Relaxed structures: P21/c LaVO4(011) on I-42d CuGaSe2(101)

1 cell of LaVO4(011) on 2 of CuGaSe2(101), with [100] along [11-1]; the film is strained by +3.9% and +0.1% in the plane and −1.5% along its normal. The learned potential PET-MAD placed the film on the substrate, for up to three pairs of terminations. DFT then relaxed up to 6 Å on each side of the interface, with the rest of the substrate held and the rest of the film rigid, and the same atoms of each slab alone.

The interface (20 Cu, 20 Ga, 16 La, 64 O, 40 Se and 16 V atoms), relaxed in r2SCAN+rVV10:
176
Lattice="-2.7971 6.1885 0 -8.3915 -6.1885 0 0 0 60.48" pbc="T T F"
Se -7.374 1.667 7.527
Se -1.78 1.667 7.527
Cu -8.472 -5.806 8.218
Cu -5.675 0.382 8.218
Cu -8.714 -3.24 8.813
Cu -5.917 2.949 8.813
Se -9.686 -0.962 9.11
Se -4.092 -0.962 9.11
Ga -8.307 1.01 9.619
Ga -2.712 1.01 9.619
Se -6.971 -3.348 10.364
Se -4.174 2.841 10.364
Ga -5.59 -1.436 10.96
Ga -2.793 4.752 10.96
Se -6.996 0.419 11.599
Se -1.402 0.419 11.599
Cu -8.397 -3.923 12.202
Cu -5.6 2.265 12.202
Se -9.768 -2.063 12.826
Se -4.174 -2.063 12.826
Cu -8.392 -0.199 13.45
Cu -2.797 -0.199 13.45
Se -6.993 -4.535 14.054
Se -4.196 1.654 14.054
Ga -5.594 -2.662 14.697
Ga -2.797 3.527 14.697
Se -7.014 -0.798 15.321
Se -1.42 -0.798 15.321
Ga -8.392 -5.124 15.945
Ga -5.594 1.065 15.945
Se -6.993 2.938 16.588
Se -1.399 2.938 16.588
Cu -8.392 -1.397 17.192
Cu -2.797 -1.397 17.192
Se -9.768 0.466 17.816
Se -4.174 0.466 17.816
Cu -5.594 -3.859 18.44
Cu -2.797 2.329 18.44
Se -6.993 -2.006 19.044
Se -4.196 4.183 19.044
Ga -5.594 -0.133 19.687
Ga -2.797 6.055 19.687
Se -7.014 1.73 20.311
Se -1.42 1.73 20.311
Ga -8.392 -2.595 20.935
Ga -5.594 3.593 20.935
Se -9.79 -0.722 21.578
Se -4.196 -0.722 21.578
Cu -8.392 1.131 22.183
Cu -2.797 1.131 22.183
Se -6.971 -3.194 22.806
Se -4.174 2.994 22.806
Cu -5.594 -1.331 23.43
Cu -2.797 4.858 23.43
Se -6.993 0.523 24.035
Se -1.399 0.523 24.035
Ga -8.392 -3.793 24.678
Ga -5.594 2.396 24.678
Se -9.812 -1.93 25.302
Se -4.217 -1.93 25.302
Ga -8.392 -0.066 25.925
Ga -2.797 -0.066 25.925
Se -6.998 -4.4 26.575
Se -4.204 1.791 26.582
Cu -5.631 -2.524 27.144
Cu -2.797 3.645 27.205
Se -6.966 -0.651 27.798
Se -1.393 -0.666 27.795
Cu -8.238 -5.145 28.501
Cu -5.554 1.187 28.504
Se -9.645 -3.206 28.917
Se -6.998 3.049 28.957
Ga -2.83 -1.262 29.661
Ga -8.382 -1.223 29.685
Ga -3.148 2.638 30.249
Se -4.263 0.559 30.443
Se -9.815 0.517 30.479
Ga -5.617 -3.756 30.802
Se -4.171 4.334 31.425
Se -7.099 -2.009 31.533
O -7.295 2.141 32.331
O -3.771 -1.361 33.374
La -5.873 0.125 33.58
V -4.408 -2.897 33.671
O -3.275 3.954 34.239
O -5.919 -2.485 34.336
O -8.11 -0.581 34.334
O -3.736 1.1 34.385
O -6.23 2.43 34.755
O -7.909 -5.623 34.872
La -1.837 -0.454 35.025
V -3.214 2.553 35.159
V -9.217 -0.032 35.491
O -1.622 2.084 35.608
La -7.734 -3.176 35.78
O -5.971 0.025 35.978
O -8.635 1.392 36.244
O -9.385 -1.395 36.567
O -3.633 -1.384 36.626
O -4.043 2.938 36.606
V -5.156 -0.835 37.182
La -6.418 2.262 37.219
O -0.984 -0.337 37.298
O -6.074 -2.251 37.573
O -8.396 -3.891 38.072
O -5.133 0.393 38.37
La -2.451 3.938 38.393
V -0.871 0.867 38.51
O -7.909 1.4 38.996
O -2.356 1.462 39.096
O -4.815 3.07 39.151
O -8.68 -1.381 39.445
O -8.394 -6.17 39.681
O -4.394 -1.906 39.81
La -6.737 -3.001 39.927
V -8.056 0.067 40.087
V -5.719 3.733 40.451
La -4.238 0.614 40.606
O -6.583 -0.473 40.731
O -2.578 3.791 40.85
O -2.29 -1.009 41.089
O -8.622 -3.844 41.443
O -8.963 0.729 41.386
O -5.86 2.407 41.547
V -1.718 2.949 42.037
La -2.922 6.061 42.112
O -5.889 -2.791 42.198
O -2.631 1.557 42.487
O -4.843 -0.165 42.928
O -9.976 -2.011 43.221
La -7.337 1.521 43.301
V -5.757 -1.557 43.377
O -1.606 -1.012 43.877
O -7.241 -0.95 43.977
O -9.7 0.657 44.032
O -5.175 2.396 44.326
O -4.888 -2.394 44.563
O -0.888 1.87 44.691
La -3.231 0.776 44.808
V -4.55 3.844 44.968
V -7.807 -4.867 45.332
La -9.123 -1.798 45.487
O -3.078 3.304 45.612
O -7.463 1.379 45.731
O -7.175 -3.421 45.97
O -2.659 -1.683 46.267
O -5.116 -0.068 46.324
O -10.746 -0.005 46.428
V -6.604 0.537 46.919
La -5.011 -2.54 46.993
O -2.346 0.997 47.024
O -7.457 -0.892 47.377
O -9.819 -2.494 47.832
O -6.476 1.735 48.122
V -2.319 2.255 48.181
La -3.85 5.32 48.177
O -3.843 2.776 48.734
O -6.47 -3.363 48.817
O -3.511 -1.638 48.877
O -10.011 0.052 49.21
O -1.458 1.422 49.369
La -8.155 -1.6 49.714
V -6.639 -4.689 49.921
O -5.894 -0.714 50.02
V -4.262 -1.141 50.343
La -5.597 1.959 50.382
O -3.983 5.149 50.516
O -7.951 0.947 50.563
O -3.696 0.382 50.939
O -7.752 -4.033 51.049
O -4.053 -2.451 51.375
O -9.866 -2.206 51.361
La -1.58 1.3 51.691
V -3.112 4.4 51.793
O -3.756 2.834 52.09
O -3.31 5.634 52.935

The strained slab of P21/c LaVO4(011) alone (16 La, 64 O and 16 V atoms), relaxed in r2SCAN+rVV10:
96
Lattice="-2.7971 6.1885 0 -8.3915 -6.1885 0 0 0 33.6" pbc="T T F"
O -6.961 1.949 6.57
O -3.709 -1.448 7.412
V -4.359 -3.007 7.717
La -5.895 0.107 7.788
O -3.442 3.852 8.139
O -5.99 -2.586 8.162
O -8.116 -0.705 8.418
O -3.786 1.01 8.572
O -7.919 -5.739 8.939
O -6.279 2.433 8.988
La -1.882 -0.554 9.117
V -3.221 2.539 9.167
O -1.587 2.13 9.486
V -9.223 -0.093 9.57
La -7.697 -3.195 9.805
O -6.029 -0.054 10.126
O -8.654 1.352 10.294
O -3.962 3.017 10.64
O -9.383 -1.429 10.667
O -3.64 -1.389 10.759
V -5.164 -0.873 11.324
La -6.423 2.253 11.343
O -0.997 -0.324 11.378
O -6.047 -2.316 11.68
O -8.416 -3.898 12.132
O -5.145 0.383 12.484
La -2.451 3.934 12.486
V -0.874 0.863 12.6
O -7.914 1.388 13.088
O -2.361 1.45 13.189
O -4.821 3.057 13.244
O -8.686 -1.393 13.538
O -0.009 0.006 13.774
O -4.399 -1.919 13.903
La -6.743 -3.014 14.019
V -8.061 0.055 14.179
V -5.725 3.721 14.543
La -4.244 0.602 14.699
O -6.589 -0.485 14.824
O -2.584 3.778 14.943
O -2.296 -1.021 15.182
O -8.628 -3.857 15.535
O -8.968 0.717 15.479
O -5.866 2.394 15.64
V -1.724 2.936 16.13
La -2.928 6.048 16.205
O -5.895 -2.804 16.291
O -2.637 1.545 16.58
O -4.849 -0.178 17.021
O -9.982 -2.023 17.313
La -7.343 1.509 17.394
V -5.763 -1.57 17.47
O -1.611 -1.024 17.97
O -7.247 -0.962 18.07
O -9.706 0.645 18.125
O -5.18 2.383 18.419
O -4.894 -2.406 18.655
O -0.894 1.858 18.784
La -3.237 0.763 18.9
V -4.556 3.831 19.06
V -7.813 -4.88 19.424
La -9.129 -1.81 19.58
O -3.083 3.291 19.705
O -7.469 1.366 19.824
O -7.181 -3.433 20.063
O -2.665 -1.695 20.36
O -5.122 -0.081 20.416
O -10.751 -0.018 20.521
V -6.609 0.524 21.011
La -5.017 -2.552 21.086
O -2.351 0.985 21.117
O -7.463 -0.905 21.47
O -9.825 -2.506 21.925
O -6.482 1.722 22.214
V -2.325 2.242 22.274
La -3.855 5.308 22.27
O -3.849 2.763 22.827
O -6.476 -3.376 22.909
O -3.517 -1.65 22.97
O -10.017 0.04 23.303
O -1.464 1.41 23.462
La -8.161 -1.612 23.806
V -6.645 -4.701 24.014
O -5.9 -0.727 24.113
V -4.268 -1.154 24.435
La -5.603 1.946 24.474
O -3.989 5.136 24.608
O -7.957 0.935 24.656
O -3.702 0.37 25.031
O -7.757 -4.046 25.141
O -4.059 -2.463 25.467
O -9.872 -2.219 25.454
La -1.585 1.288 25.784
V -3.118 4.388 25.885
O -3.762 2.821 26.183
O -3.316 5.621 27.028

The interface (20 Cu, 20 Ga, 16 La, 64 O, 40 Se and 16 V atoms), relaxed in r2SCAN+rVV10:
176
Lattice="-2.7971 6.1885 0 -8.3915 -6.1885 0 0 0 60.48" pbc="T T F"
Se -9.774 -0.883 7.673
Se -4.179 -0.883 7.673
Se -7.077 -3.274 8.684
Se -4.28 2.914 8.684
Ga -8.784 0.838 8.861
Ga -3.19 0.838 8.861
Ga -5.606 -1.532 9.458
Ga -2.809 4.657 9.458
Se -6.907 0.423 10.237
Se -1.313 0.423 10.237
Cu -8.279 -3.852 10.677
Cu -5.482 2.336 10.677
Se -9.787 -2.083 11.374
Se -4.193 -2.083 11.374
Cu -8.424 -0.21 11.99
Cu -2.83 -0.21 11.99
Se -6.998 -4.522 12.608
Se -4.201 1.666 12.608
Ga -5.594 -2.662 13.249
Ga -2.797 3.527 13.249
Se -7.014 -0.798 13.873
Se -1.42 -0.798 13.873
Ga -8.392 -5.124 14.497
Ga -5.594 1.065 14.497
Se -6.993 2.938 15.14
Se -1.399 2.938 15.14
Cu -8.392 -1.397 15.744
Cu -2.797 -1.397 15.744
Se -9.768 0.466 16.368
Se -4.174 0.466 16.368
Cu -5.594 -3.859 16.992
Cu -2.797 2.329 16.992
Se -6.993 -2.006 17.596
Se -4.196 4.183 17.596
Ga -5.594 -0.133 18.239
Ga -2.797 6.055 18.239
Se -7.014 1.73 18.863
Se -1.42 1.73 18.863
Ga -8.392 -2.595 19.487
Ga -5.594 3.593 19.487
Se -9.79 -0.722 20.13
Se -4.196 -0.722 20.13
Cu -8.392 1.131 20.735
Cu -2.797 1.131 20.735
Se -6.971 -3.194 21.358
Se -4.174 2.994 21.358
Cu -5.594 -1.331 21.982
Cu -2.797 4.858 21.982
Se -6.993 0.523 22.587
Se -1.399 0.523 22.587
Ga -8.392 -3.793 23.23
Ga -5.594 2.396 23.23
Se -9.812 -1.93 23.853
Se -4.217 -1.93 23.853
Ga -8.392 -0.066 24.477
Ga -2.797 -0.066 24.477
Se -6.993 -4.382 25.12
Se -4.196 1.806 25.12
Cu -5.594 -2.529 25.725
Cu -2.797 3.66 25.725
Se -6.971 -0.665 26.349
Se -1.377 -0.665 26.349
Cu -8.371 -5 27.012
Cu -5.586 1.188 26.961
Se -6.959 3.061 27.523
Se -1.445 3.009 27.597
Ga -8.432 -1.317 28.168
Ga -2.78 -1.276 28.218
Se -4.166 0.602 28.783
Se -9.747 0.613 28.883
Ga -5.443 -3.736 29.469
Ga -2.765 2.455 29.589
Se -7.018 -1.937 30.036
Se -4.14 4.428 30.116
Cu -5.837 0.06 30.292
Cu -0.368 0.411 30.358
Cu -8.238 -3.484 31.307
Se -6.824 1.901 31.288
Se -1.875 1.716 31.652
Cu -5.458 3.743 31.894
O -6.837 -3.964 32.618
O -5.838 -1.206 33.147
La -8.177 0.407 33.586
V -6.58 -2.643 33.676
O -5.627 4.044 33.777
O -10.397 -0.49 34.187
O -8.094 -2.064 34.292
O -5.998 1.222 34.482
O -5.535 -3.416 34.792
O -1.765 0.663 34.79
La -4.079 -0.303 34.901
V -5.43 2.781 34.946
O -3.803 2.387 35.259
V -0.242 0.172 35.37
La -1.536 3.274 35.605
O -8.045 -4.533 36.018
O -8.303 0.303 35.962
O -6.131 3.415 36.377
O -5.884 -1.09 36.519
O -3.166 5.045 36.497
La -5.841 -3.628 37.143
V -7.402 -0.558 37.103
O -3.225 -0.028 37.181
O -8.277 -1.999 37.494
O -2.234 2.583 37.919
O -7.334 0.687 38.275
La -4.656 4.245 38.286
V -3.09 1.161 38.395
O -7.328 -4.497 38.884
O -4.234 -2.828 39.04
O -4.572 1.753 38.984
O -2.505 5.099 39.333
O -2.219 0.309 39.57
O -6.61 -1.615 39.698
La -8.953 -2.71 39.815
V -10.272 0.358 39.975
V -5.138 -2.164 40.339
La -6.454 0.905 40.494
O -8.799 -0.182 40.62
O -4.794 4.082 40.738
O -4.506 -0.718 40.977
O -8.382 -5.168 41.274
O -2.447 2.635 41.331
O -5.279 -3.491 41.435
V -3.934 3.24 41.926
La -2.341 0.163 42
O -8.105 -2.5 42.086
O -4.848 1.848 42.376
O -7.059 0.126 42.817
O -3.8 4.469 43.109
La -6.756 -4.376 43.19
V -7.973 -1.266 43.266
O -3.822 -0.721 43.765
O -9.457 -0.659 43.865
O -0.728 0.948 43.921
O -7.391 2.687 44.214
O -7.104 -2.103 44.451
O -3.104 2.161 44.579
La -5.447 1.067 44.696
V -3.969 -2.054 44.856
V -1.632 1.612 45.22
La -2.948 4.682 45.375
O -5.294 3.595 45.501
O -6.882 -4.519 45.619
O -9.392 -3.13 45.858
O -4.876 -1.392 46.155
O -7.332 0.223 46.212
O -1.773 0.286 46.317
V -8.82 0.828 46.807
La -7.227 -2.249 46.882
O -4.562 1.288 46.912
O -9.673 -0.601 47.265
O -3.643 3.986 47.72
O -5.895 -4.163 48.01
La -3.268 -0.577 48.065
V -4.535 2.546 48.069
O -6.059 3.067 48.623
O -8.686 -3.072 48.705
O -5.727 -1.347 48.765
O -1.039 0.343 49.099
O -3.675 1.713 49.258
La -10.371 -1.309 49.602
V -8.855 -4.398 49.809
O -8.11 -0.423 49.909
V -6.478 -0.85 50.231
La -7.813 2.25 50.27
O -3.402 -0.749 50.404
O -7.37 -4.95 50.452
O -5.912 0.673 50.827
O -1.576 2.446 50.937
O -3.691 4.273 51.249
O -6.269 -2.16 51.263
La -3.796 1.591 51.579
V -2.531 -1.497 51.681
O -5.972 3.125 51.979
O -2.729 -0.264 52.823
